Relaxed structures from a DFT study of a C dangling bond (backed by three Si) near the interface of SiO2 on the polar faces of 4H-SiC

They can include metastable forms and reference structures, such as a clean host or a free molecule. Learned potentials proposed many of the starting structures, and made any amorphous part.

A reaction's end (C91H10O63Si120), relaxed in HSE06:
284
Lattice="11.0972 0 0 -0.4268 11.089 0 -0.8096 0.6209 25.9901" pbc="T T T"
C 4.084 4.643 0.535
C 4.961 1.643 0.678
C 6.179 6.874 0.737
C 3.193 7.635 0.658
C 8.299 9.044 0.735
C 10.877 0.124 0.8
C 7.99 1.058 0.763
C 1.913 2.391 0.793
C 10.04 3.062 0.823
C 7.058 3.901 0.81
C 0.995 5.31 0.753
C 9.21 6.078 0.835
C 0.208 8.301 0.836
C 5.331 9.827 0.812
C 2.344 10.571 0.792
Si 2.777 5.861 1.202
Si 3.654 2.907 1.264
Si 5.761 5.139 1.324
Si 7.06 10.338 1.303
Si 1.486 0.672 1.413
Si 6.623 2.186 1.382
Si 0.633 3.589 1.417
Si 8.763 4.33 1.421
Si 7.879 7.333 1.377
Si 4.901 8.097 1.363
Si 1.92 8.829 1.375
Si 10.007 9.511 1.409
Si 4.061 11.053 1.392
Si 9.659 1.376 1.53
Si -0.2 6.595 1.466
C 3.647 2.908 3.189
C 5.753 5.121 3.222
C 2.777 5.853 3.151
C 4.903 8.083 3.244
C 7.06 10.324 3.219
C 1.495 0.678 3.29
C 6.62 2.161 3.265
C 0.646 3.619 3.292
C 8.762 4.367 3.291
C -0.195 6.582 3.317
C 7.902 7.33 3.259
C 1.931 8.815 3.26
C 10.025 9.532 3.288
C 4.061 11.046 3.269
C 9.628 1.398 3.362
Si 2.368 4.135 3.847
Si 4.474 6.351 3.848
Si 6.197 0.439 3.887
Si 3.211 1.189 3.882
Si 0.237 1.905 3.948
Si 8.324 2.643 3.916
Si 5.336 3.397 3.868
Si 10.471 4.854 3.917
Si 7.463 5.605 3.878
Si 1.524 7.082 3.876
Si 9.607 7.814 3.913
Si 6.618 8.582 3.859
Si 3.633 9.317 3.891
Si 0.645 10.036 3.906
Si 8.752 10.76 3.925
C 4.48 6.354 5.75
C 6.196 0.427 5.777
C 3.211 1.183 5.782
C 0.228 1.907 5.819
C 8.323 2.642 5.794
C 5.339 3.391 5.766
C 2.371 4.135 5.756
C 10.469 4.859 5.793
C 7.468 5.606 5.768
C 1.521 7.083 5.769
C 9.611 7.817 5.793
C 6.616 8.576 5.757
C 3.634 9.314 5.782
C 0.648 10.039 5.798
C 8.75 10.764 5.803
Si 1.509 0.678 6.425
Si 9.605 1.405 6.407
Si 6.612 2.147 6.399
Si 3.64 2.903 6.408
Si 0.667 3.639 6.402
Si 8.754 4.371 6.394
Si 5.755 5.122 6.381
Si 2.789 5.854 6.404
Si -0.189 6.588 6.391
Si 7.89 7.338 6.383
Si 4.911 8.077 6.391
Si 1.934 8.808 6.411
Si 10.037 9.541 6.42
Si 7.041 10.287 6.417
Si 4.063 11.036 6.412
C 1.506 0.681 8.312
C 9.604 1.402 8.277
C 6.607 2.137 8.279
C 3.64 2.897 8.305
C 0.672 3.639 8.277
C 8.758 4.369 8.269
C 5.753 5.123 8.262
C 2.786 5.853 8.299
C -0.184 6.593 8.265
C 7.888 7.344 8.256
C 4.913 8.076 8.284
C 1.934 8.808 8.299
C 10.038 9.546 8.302
C 7.041 10.291 8.306
C 4.061 11.032 8.306
Si 9.19 6.127 8.843
Si 7.901 0.929 8.935
Si 1.937 2.413 8.944
Si 10.068 3.117 8.867
Si 7.018 3.869 8.853
Si 4.06 4.62 8.936
Si 1.08 5.357 8.93
Si 6.191 6.843 8.907
Si 3.216 7.577 8.935
Si 0.225 8.312 8.92
Si 8.323 9.057 8.922
Si 5.335 9.795 8.941
Si 2.359 10.534 8.935
Si -0.637 11.278 8.927
Si 4.909 1.663 8.959
C 10.08 3.104 10.726
C 7.01 3.859 10.701
C 9.189 6.132 10.689
C 7.905 0.934 10.842
C 1.934 2.421 10.847
C 4.065 4.62 10.84
C 1.079 5.353 10.836
C 6.192 6.842 10.801
C 3.22 7.579 10.838
C 0.221 8.306 10.808
C 8.322 9.056 10.814
C 5.335 9.796 10.843
C 2.354 10.535 10.821
C -0.642 11.286 10.816
C 4.906 1.662 10.885
Si 8.759 4.365 11.107
Si 1.498 0.687 11.425
Si 5.798 5.104 11.404
Si -0.231 6.572 11.413
Si 7.909 7.31 11.404
Si 1.924 8.81 11.435
Si 10.04 9.553 11.411
Si 9.614 1.437 11.471
Si 6.632 2.176 11.466
Si 3.627 2.912 11.517
Si 0.63 3.632 11.474
Si 2.791 5.854 11.47
Si 4.928 8.072 11.481
Si 7.047 10.291 11.456
Si 4.048 11.009 11.497
C 8.766 4.348 12.83
C 1.502 0.688 13.28
C 5.844 5.092 13.282
C -0.258 6.541 13.312
C 7.927 7.279 13.297
C 1.904 8.806 13.308
C 10.043 9.568 13.279
C 7.046 10.291 13.344
C 9.609 1.463 13.445
C 6.648 2.188 13.395
C 0.59 3.636 13.425
C 2.811 5.869 13.373
C 4.946 8.066 13.42
C 4.046 10.991 13.419
C 3.608 2.932 13.476
Si 7.665 5.446 13.805
Si 8.382 2.892 13.888
Si 10.22 4.802 13.859
Si 4.582 6.308 13.934
Si 1.447 7.082 13.909
Si 9.623 7.824 13.859
Si 0.644 10.056 13.898
Si 8.756 10.785 13.943
Si 6.196 0.441 13.979
Si 3.187 1.158 13.977
Si 0.251 1.883 14.008
Si 5.375 3.425 13.972
Si 6.691 8.536 13.975
Si 3.582 9.225 14.048
Si 2.272 4.207 14.056
C 8.746 4.417 15.146
H 1.287 7.153 15.356
O 9.567 7.953 15.488
O 0.696 10.224 15.542
O 6.09 0.461 15.595
O 2.976 1.038 15.606
O 5.536 3.637 15.601
O 4.82 6.171 15.561
O 7.021 8.571 15.604
O 8.763 10.522 15.573
O 0.452 1.667 15.668
O 2.017 4.496 15.672
O 3.35 8.951 15.665
Si 8.517 9.012 16.138
Si 1.553 0.553 16.232
H 8.728 4.457 16.231
Si 5.211 4.923 16.525
H 10.418 1.775 17.101
Si 2.426 5.148 17.106
O 2.469 6.762 17.1
Si 3.099 8.259 17.125
Si 6.242 0.764 17.159
O 7.469 1.792 17.344
O 3.905 4.582 17.413
O 6.3 5.283 17.655
O 8.784 8.956 17.704
O 4.906 1.468 17.759
O 4.554 8.204 17.809
O 1.246 11.502 17.833
O 6.094 10.42 17.871
O 10.037 1.558 17.961
O 2.1 9.106 18.076
O 1.535 4.607 18.342
Si 8.629 2.17 18.402
O 8.739 3.791 18.528
Si 5.601 9.086 18.647
O 8.971 6.492 18.727
Si 8.414 8 18.947
O 6.804 8.087 19.045
Si 1.501 10.33 18.95
Si 4.572 2.23 19.153
Si 5.897 5.045 19.247
O 3.013 2.623 19.288
O 5.509 3.492 19.417
Si 8.714 5.085 19.502
Si 1.91 3.729 19.665
H 4.84 5.938 19.704
O 0.095 10.03 19.675
O 8.201 1.473 19.798
O 4.891 9.579 19.997
O 7.235 5.242 20.139
O 0.552 3.028 20.2
O 2.537 10.67 20.17
O 4.978 1.182 20.303
O 9.071 8.606 20.276
O 9.8 4.863 20.669
Si 4.083 10.783 20.682
Si -0.981 9.698 20.832
O 2.463 4.67 20.892
Si 8.702 1.175 21.298
Si -0.489 3.612 21.308
O 9.272 10.986 21.328
H 5.426 7.649 21.716
O 9.573 2.469 21.753
O 1.086 6.708 21.785
H 5.833 7.042 21.853
O -0.215 9.02 22.088
O 7.378 0.95 22.224
Si 1.686 5.256 22.195
O 4.549 10.693 22.232
O 0.442 4.229 22.502
Si 0.225 7.644 22.785
Si 5.652 11.539 23.082
O 10.004 6.798 23.244
O 2.564 5.503 23.531
O 5.25 1.577 23.86
O 8.861 4.472 24.148
O 1.175 7.932 24.069
O 4.148 3.71 24.263
O 3.96 8.196 24.31
O 6.705 8.258 24.339
O 6.194 10.661 24.312
O 2.655 1.593 24.404
O 9.783 2.043 24.359
O 5.102 6.003 24.359
O 2.407 10.128 24.372
O 8.738 10.39 24.381
O 0.026 11.262 24.374
Si 9.622 5.886 24.513
Si 3.705 5.183 24.64
Si 4.109 2.213 24.783
Si 2.465 8.575 24.8
Si 5.342 7.527 24.861
Si 7.34 9.689 24.872
Si 1.526 11.335 24.941
Si 9.659 11.641 24.929
Si 8.824 3.133 25.09
O -0.068 5.677 25.332
O 7.473 2.156 25.378
O 8.585 6.772 25.394
H 1.021 3.02 25.689
H 6.278 4.509 25.707
H -0.621 8.877 25.732
H 4.493 10.459 25.71

A reaction's end (C91H10O63Si120), relaxed in HSE06:
284
Lattice="11.0972 0 0 -0.4268 11.089 0 -0.8096 0.6209 25.9901" pbc="T T T"
C 4.087 4.653 0.533
C 4.965 1.653 0.676
C 6.183 6.883 0.734
C 3.196 7.644 0.656
C 8.302 9.054 0.733
C 10.881 0.134 0.798
C 7.993 1.067 0.761
C 1.916 2.401 0.791
C 10.043 3.072 0.821
C 7.061 3.91 0.808
C 0.999 5.32 0.751
C 9.213 6.088 0.833
C 0.211 8.31 0.834
C 5.335 9.837 0.81
C 2.347 10.581 0.79
Si 2.78 5.871 1.199
Si 3.657 2.916 1.262
Si 5.764 5.149 1.322
Si 7.063 10.348 1.301
Si 1.489 0.682 1.411
Si 6.626 2.196 1.38
Si 0.637 3.599 1.415
Si 8.766 4.34 1.419
Si 7.882 7.342 1.375
Si 4.904 8.106 1.36
Si 1.924 8.839 1.372
Si 10.011 9.52 1.407
Si 4.064 11.063 1.39
Si 9.663 1.385 1.528
Si -0.197 6.604 1.464
C 2.78 5.862 3.149
C 3.651 2.917 3.187
C 5.756 5.131 3.22
C 4.906 8.092 3.242
C 7.063 10.333 3.217
C 1.498 0.687 3.288
C 6.624 2.171 3.263
C 0.649 3.628 3.29
C 8.765 4.377 3.289
C -0.192 6.591 3.315
C 7.905 7.339 3.257
C 1.935 8.825 3.258
C 10.029 9.541 3.285
C 4.065 11.056 3.267
C 9.632 1.408 3.36
Si 2.372 4.145 3.845
Si 4.477 6.361 3.846
Si 6.2 0.449 3.885
Si 3.215 1.198 3.88
Si 0.24 1.915 3.945
Si 8.328 2.653 3.914
Si 5.339 3.407 3.866
Si 10.475 4.864 3.915
Si 7.467 5.615 3.876
Si 1.527 7.091 3.874
Si 9.611 7.824 3.911
Si 6.621 8.592 3.857
Si 3.636 9.327 3.889
Si 0.648 10.046 3.904
Si 8.755 10.77 3.923
C 4.483 6.363 5.747
C 6.199 0.436 5.775
C 3.214 1.193 5.78
C 0.231 1.916 5.817
C 8.326 2.651 5.792
C 5.342 3.4 5.764
C 2.374 4.145 5.753
C 10.473 4.869 5.791
C 7.471 5.615 5.766
C 1.524 7.093 5.767
C 9.614 7.827 5.791
C 6.62 8.585 5.755
C 3.637 9.324 5.78
C 0.651 10.049 5.796
C 8.754 10.774 5.801
Si 1.512 0.688 6.423
Si 9.609 1.415 6.405
Si 6.615 2.157 6.396
Si 3.643 2.912 6.406
Si 0.671 3.648 6.4
Si 8.757 4.381 6.391
Si 5.759 5.131 6.378
Si 2.793 5.864 6.401
Si -0.186 6.598 6.389
Si 7.894 7.347 6.38
Si 4.914 8.087 6.389
Si 1.938 8.818 6.408
Si 10.04 9.551 6.418
Si 7.044 10.297 6.415
Si 4.067 11.046 6.41
C 1.51 0.691 8.31
C 9.607 1.411 8.275
C 6.611 2.147 8.277
C 3.644 2.906 8.302
C 0.676 3.649 8.275
C 8.761 4.378 8.267
C 5.756 5.133 8.26
C 2.79 5.862 8.297
C -0.181 6.603 8.263
C 7.892 7.354 8.254
C 4.917 8.085 8.282
C 1.938 8.818 8.297
C 10.042 9.556 8.3
C 7.044 10.301 8.304
C 4.065 11.042 8.304
Si 9.193 6.136 8.84
Si 7.904 0.939 8.932
Si 1.94 2.422 8.941
Si 10.071 3.126 8.865
Si 7.022 3.879 8.851
Si 4.064 4.629 8.934
Si 1.083 5.367 8.927
Si 6.194 6.853 8.904
Si 3.219 7.587 8.933
Si 0.229 8.322 8.918
Si 8.326 9.067 8.92
Si 5.338 9.805 8.938
Si 2.362 10.544 8.933
Si -0.634 11.287 8.925
Si 4.913 1.673 8.957
C 10.083 3.114 10.724
C 7.013 3.869 10.699
C 9.193 6.142 10.686
C 7.908 0.944 10.84
C 1.938 2.43 10.845
C 4.068 4.63 10.838
C 1.082 5.363 10.834
C 6.196 6.851 10.799
C 3.223 7.588 10.836
C 0.224 8.316 10.806
C 8.325 9.066 10.812
C 5.339 9.805 10.84
C 2.358 10.545 10.819
C -0.638 11.295 10.814
C 4.91 1.671 10.883
Si 8.762 4.375 11.105
Si 1.502 0.696 11.422
Si 5.802 5.113 11.401
Si -0.228 6.581 11.411
Si 7.912 7.319 11.401
Si 1.927 8.82 11.433
Si 10.044 9.563 11.409
Si 9.617 1.446 11.468
Si 6.636 2.185 11.464
Si 3.63 2.922 11.515
Si 0.633 3.642 11.472
Si 2.794 5.864 11.468
Si 4.931 8.081 11.478
Si 7.05 10.301 11.454
Si 4.052 11.019 11.495
C 8.769 4.358 12.828
C 1.505 0.698 13.278
C 5.848 5.101 13.279
C -0.255 6.551 13.309
C 7.931 7.288 13.295
C 1.908 8.816 13.306
C 10.046 9.578 13.276
C 7.05 10.3 13.341
C 9.612 1.473 13.442
C 6.651 2.198 13.393
C 0.593 3.646 13.423
C 2.814 5.879 13.37
C 4.949 8.075 13.418
C 4.049 11 13.416
C 3.611 2.942 13.474
Si 7.668 5.455 13.803
Si 8.386 2.901 13.886
Si 10.223 4.812 13.857
Si 4.585 6.318 13.931
Si 1.451 7.091 13.906
Si 9.626 7.833 13.856
Si 0.647 10.066 13.896
Si 8.759 10.795 13.941
Si 6.199 0.451 13.977
Si 3.19 1.167 13.975
Si 0.254 1.893 14.006
Si 5.378 3.434 13.969
Si 6.695 8.546 13.973
Si 3.585 9.235 14.046
Si 2.276 4.217 14.054
C 8.749 4.426 15.144
H 1.291 7.162 15.354
O 9.571 7.962 15.486
O 0.699 10.233 15.54
O 6.093 0.471 15.593
O 2.98 1.048 15.604
O 5.54 3.646 15.599
O 4.823 6.181 15.559
O 7.025 8.581 15.602
O 8.767 10.532 15.57
O 0.455 1.676 15.666
O 2.021 4.506 15.67
O 3.353 8.96 15.663
Si 8.52 9.022 16.136
Si 1.556 0.562 16.23
H 8.731 4.467 16.229
Si 5.214 4.932 16.523
H 10.421 1.784 17.099
Si 2.43 5.157 17.104
O 2.472 6.771 17.098
Si 3.102 8.268 17.122
Si 6.246 0.774 17.157
O 7.473 1.802 17.343
O 3.909 4.592 17.411
O 6.303 5.292 17.653
O 8.788 8.965 17.702
O 4.909 1.477 17.757
O 4.557 8.214 17.806
O 1.25 11.511 17.83
O 6.097 10.43 17.869
O 10.041 1.568 17.959
O 2.104 9.116 18.074
O 1.538 4.617 18.34
Si 8.633 2.18 18.4
O 8.743 3.801 18.526
Si 5.605 9.096 18.645
O 8.975 6.501 18.725
Si 8.417 8.009 18.945
Si 1.504 10.339 18.948
O 6.807 8.097 19.043
Si 4.575 2.239 19.151
Si 5.9 5.055 19.245
O 3.016 2.632 19.287
O 5.512 3.502 19.415
Si 8.717 5.095 19.5
Si 1.913 3.738 19.663
H 4.843 5.947 19.703
O 0.098 10.039 19.673
O 8.204 1.482 19.796
O 4.894 9.589 19.995
O 7.238 5.252 20.137
O 0.555 3.038 20.198
O 2.54 10.68 20.168
O 4.981 1.192 20.301
O 9.073 8.617 20.274
O 9.803 4.873 20.667
Si 4.087 10.792 20.68
Si -0.978 9.708 20.83
O 2.466 4.68 20.89
Si 8.705 1.185 21.296
Si -0.486 3.622 21.306
O 9.277 10.996 21.326
H 5.456 7.661 21.713
O 9.576 2.479 21.751
O 1.089 6.717 21.783
H 5.867 7.056 21.849
O -0.212 9.029 22.086
O 7.381 0.959 22.222
Si 1.689 5.265 22.193
O 4.552 10.702 22.23
O 0.446 4.238 22.5
Si 0.228 7.653 22.783
Si 5.656 11.549 23.08
O 10.008 6.808 23.241
O 2.567 5.513 23.529
O 5.253 1.587 23.857
O 8.865 4.481 24.146
O 1.178 7.942 24.067
O 4.151 3.719 24.261
O 3.963 8.205 24.308
O 6.708 8.268 24.337
O 6.197 10.671 24.31
O 2.659 1.603 24.402
O 9.787 2.053 24.357
O 5.105 6.012 24.357
O 2.41 10.138 24.37
O 8.741 10.4 24.379
O 0.03 11.272 24.372
Si 9.626 5.896 24.511
Si 3.709 5.192 24.638
Si 4.112 2.222 24.78
Si 2.468 8.584 24.798
Si 5.346 7.536 24.859
Si 7.343 9.699 24.87
Si 1.529 11.344 24.939
Si 9.662 11.651 24.927
Si 8.827 3.142 25.088
O -0.064 5.687 25.33
O 7.476 2.165 25.376
O 8.588 6.782 25.392
H 1.025 3.029 25.687
H 6.282 4.519 25.705
H -0.618 8.886 25.73
H 4.496 10.469 25.708
